Relaxed structures: TiCrAl6

One point defect at a time was put into TiCrAl6: Ti vacancy; Cr vacancy. The perfect cell has 32 atoms. Its lattice was held, and the atoms relaxed.

TiCrAl6 (P4/mmm), spin-polarized, relaxed in r2SCAN:
{"group": "P4/mmm", "cell": {"a": 3.824, "c": 8.284}, "sites": [["Al", "1b", 0, 0, 0.5], ["Al", "1c", 0.5, 0.5, 0], ["Al", "4i", 0, 0.5, 0.2554], ["Cr", "1d", 0.5, 0.5, 0.5], ["Ti", "1a", 0, 0, 0]]}

A neutral Ti vacancy in TiCrAl6 (P4/mmm), 32-atom cell, spin-polarized, relaxed in r2SCAN:
{"group": "I4/mmm", "cell": {"a": 7.649, "c": 16.567}, "sites": [["Al", "4d", 0, 0.5, 0.25], ["Al", "4e", 0, 0, 0.2486], ["Al", "8h", 0.2395, 0.2395, 0], ["Al", "16n", 0, 0.249, 0.373], ["Al", "16n", 0, 0.2543, 0.1288], ["Cr", "8f", 0.25, 0.25, 0.25], ["Ti", "2b", 0, 0, 0.5], ["Ti", "4c", 0, 0.5, 0]]}

A neutral Ti vacancy in TiCrAl6 (P4/mmm), 32-atom cell, spin-polarized, relaxed in PBEsol:
{"group": "I4/mmm", "cell": {"a": 7.572, "c": 16.549}, "sites": [["Al", "4d", 0, 0.5, 0.25], ["Al", "4e", 0, 0, 0.2495], ["Al", "8h", 0.2367, 0.2367, 0], ["Al", "16n", 0, 0.2486, 0.3719], ["Al", "16n", 0, 0.2546, 0.1307], ["Cr", "8f", 0.25, 0.25, 0.25], ["Ti", "2b", 0, 0, 0.5], ["Ti", "4c", 0, 0.5, 0]]}

A neutral Cr vacancy in TiCrAl6 (P4/mmm), 32-atom cell, spin-polarized, relaxed in r2SCAN:
{"group": "I4/mmm", "cell": {"a": 7.649, "c": 16.567}, "sites": [["Al", "4d", 0, 0.5, 0.25], ["Al", "4e", 0, 0, 0.253], ["Al", "8h", 0.2495, 0.2495, 0], ["Al", "16n", 0, 0.2482, 0.1223], ["Al", "16n", 0, 0.256, 0.3773], ["Cr", "2a", 0, 0, 0], ["Cr", "4c", 0, 0.5, 0], ["Ti", "8f", 0.25, 0.25, 0.25]]}

A neutral Cr vacancy in TiCrAl6 (P4/mmm), 32-atom cell, spin-polarized, relaxed in PBEsol:
{"group": "I4/mmm", "cell": {"a": 7.572, "c": 16.549}, "sites": [["Al", "4d", 0, 0.5, 0.25], ["Al", "4e", 0, 0, 0.2537], ["Al", "8h", 0.25, 0.25, 0], ["Al", "16n", 0, 0.2483, 0.1212], ["Al", "16n", 0, 0.2563, 0.3777], ["Cr", "2a", 0, 0, 0], ["Cr", "4c", 0, 0.5, 0], ["Ti", "8f", 0.25, 0.25, 0.25]]}
